Relaxed surfaces of Li3MgAl7BeTe8Sb4 (P1)

Miller indices refer to the conventional cell with roughly a = 8.6 Å, b = 11.6 Å, c = 7.1 Å, alpha = 90.0°, beta = 90.0°, gamma = 79.4°. A slab's termination, or an adsorbate's site, needn't be the most stable one. Unless it was free, the lattice is the bulk crystal's, which may come from another functional.

A (110) slab (14 Al, 2 Be, 6 Li, 2 Mg, 8 Sb and 16 Te atoms), relaxed in r2SCAN+rVV10 with the first 24 atoms held:
48
Lattice="7.1382 0 0 0.0049 13.1167 0 0 0 26.9309" pbc="T T F"
Al 3.331 11.853 10.799
Al 3.445 2.977 10.882
Te 6.071 3.002 10.918
Mg 3.402 7.362 10.935
Te 6.227 7.441 10.887
Sb 6.011 11.809 10.864
Sb 2.441 0.848 12.139
Al 6.898 0.85 12.133
Te 2.486 9.703 12.133
Al 6.979 9.705 12.111
Te 2.63 5.092 12.305
Li 7.045 5.117 12.266
Sb 6.012 0.809 14.637
Al 3.332 0.879 14.638
Te 6.196 9.53 14.626
Be 3.497 5.076 14.719
Te 5.917 5.084 14.679
Li 3.457 9.42 14.679
Al 6.939 3.008 15.832
Sb 2.471 3.091 15.779
Te 2.492 11.735 15.777
Al 6.985 11.766 15.786
Te 2.645 7.125 15.851
Li 7.083 7.175 15.877
Sb 6.142 9.687 6.873
Te 5.914 0.819 7.061
Te 6.375 5.379 7.078
Li 3.752 5.203 7.333
Al 3.736 9.772 7.784
Be 3.746 0.877 7.889
Al 6.89 7.553 8.235
Li 6.964 3.032 8.294
Te 2.49 7.526 8.277
Al 6.825 11.826 8.277
Sb 2.416 11.987 8.303
Te 2.612 2.927 8.431
Al 3.206 3.083 18.318
Sb 5.945 2.986 18.386
Al 3.376 7.13 18.359
Mg 3.316 11.582 18.414
Te 6.217 11.66 18.371
Te 6.076 7.255 18.514
Al 0.152 0.846 18.871
Al 0.239 5.12 19.002
Li 0.244 9.368 19.533
Te 2.537 0.855 19.761
Te 2.873 9.282 19.792
Sb 2.637 5.095 19.948

A (120) slab (14 Al, 2 Be, 6 Li, 2 Mg, 8 Sb and 16 Te atoms), relaxed in r2SCAN+rVV10 with the first 20 atoms held:
48
Lattice="7.1382 0 0 0.0056 18.8527 0 0 0 24.0551" pbc="T T F"
Li 7.045 9.449 10.126
Te 2.63 9.441 10.172
Te 6.196 14.436 10.545
Li 3.457 14.356 10.638
Te 2.492 16.916 10.729
Al 6.985 16.949 10.725
Al 3.326 3.008 11.306
Sb 6.006 2.995 11.383
Sb 2.441 5.479 11.701
Al 6.898 5.478 11.693
Be 3.497 10.383 12.395
Te 5.917 10.374 12.355
Te 2.645 12.713 12.623
Li 7.083 12.769 12.626
Te 6.227 17.846 13.134
Mg 3.402 17.791 13.209
Te 2.481 1.563 13.382
Al 6.974 1.556 13.361
Sb 6.012 6.432 14.009
Al 3.332 6.497 13.982
Te 5.895 3.306 7.031
Te 2.776 6.01 7.397
Li 0.097 5.557 7.643
Be 3.743 3.871 7.773
Te 6.414 10.995 7.815
Te 2.656 13.728 8.033
Mg 3.837 11.34 8.607
Sb 6.146 18.243 8.587
Al 0.341 13.068 8.757
Sb 2.413 2.152 8.937
Al 6.828 1.926 9.033
Al 3.72 18.765 9.322
Te 6.106 6.943 9.701
Al 3.468 6.966 9.708
Sb 2.468 8.981 14.144
Al 6.911 8.997 14.352
Al 3.379 13.725 14.951
Te 6.06 13.819 15.04
Li 0.163 16.189 15.14
Al 0.165 4.641 15.373
Te 2.807 16.258 15.366
Li 3.676 2.866 15.462
Te 6.35 2.279 15.824
Al 3.659 10.296 16.087
Te 2.512 5.193 16.187
Al 0.101 11.883 16.277
Sb 6.093 9.599 16.825
Sb 2.528 12.409 17.124

A (100) slab (14 Al, 2 Be, 6 Li, 2 Mg, 8 Sb and 16 Te atoms), relaxed in r2SCAN+rVV10 with the first 24 atoms held:
48
Lattice="7.1382 0 0 0.0041 11.6339 0 0 0 30.2089" pbc="T T F"
Sb 2.445 4.667 11.36
Al 6.902 4.674 11.356
Al 3.449 7.107 11.762
Te 6.075 7.104 11.805
Te 2.491 0.623 12.718
Al 6.985 0.641 12.746
Sb 6.016 3.035 13.25
Al 3.336 3.088 13.296
Te 2.634 7.816 14.21
Li 7.049 7.86 14.196
Mg 3.406 10.436 14.616
Te 6.231 10.528 14.631
Al 6.943 3.954 15.578
Sb 2.475 4.052 15.59
Te 5.921 6.287 16.026
Be 3.501 6.254 16.051
Te 2.49 11.463 17.037
Al 6.983 11.479 17.022
Al 3.331 2.334 17.394
Sb 6.011 2.258 17.417
Te 2.649 7.1 18.235
Li 7.087 7.122 18.287
Li 3.461 9.611 18.809
Te 6.2 9.73 18.839
Sb 2.597 5.611 6.917
Te 5.897 7.95 7.373
Al 0.145 5.842 7.703
Be 3.686 7.402 8.117
Te 2.511 1.447 8.258
Sb 5.933 3.897 8.947
Al 3.187 3.963 8.875
Al 0.159 1.689 9.141
Li 7.069 8.685 9.756
Te 2.688 8.732 9.871
Li 3.412 11.379 10.247
Te 6.207 11.34 10.401
Sb 2.417 3.099 19.77
Al 6.847 2.99 19.856
Al 3.468 5.537 20.182
Te 6.102 5.47 20.225
Al 3.761 1.272 21.081
Al 6.879 10.741 21.214
Te 2.465 10.67 21.255
Sb 6.166 1.543 21.963
Li 0.117 6.729 22.328
Mg 3.822 8.563 22.48
Te 2.722 6.121 22.594
Te 6.35 9.138 23.169
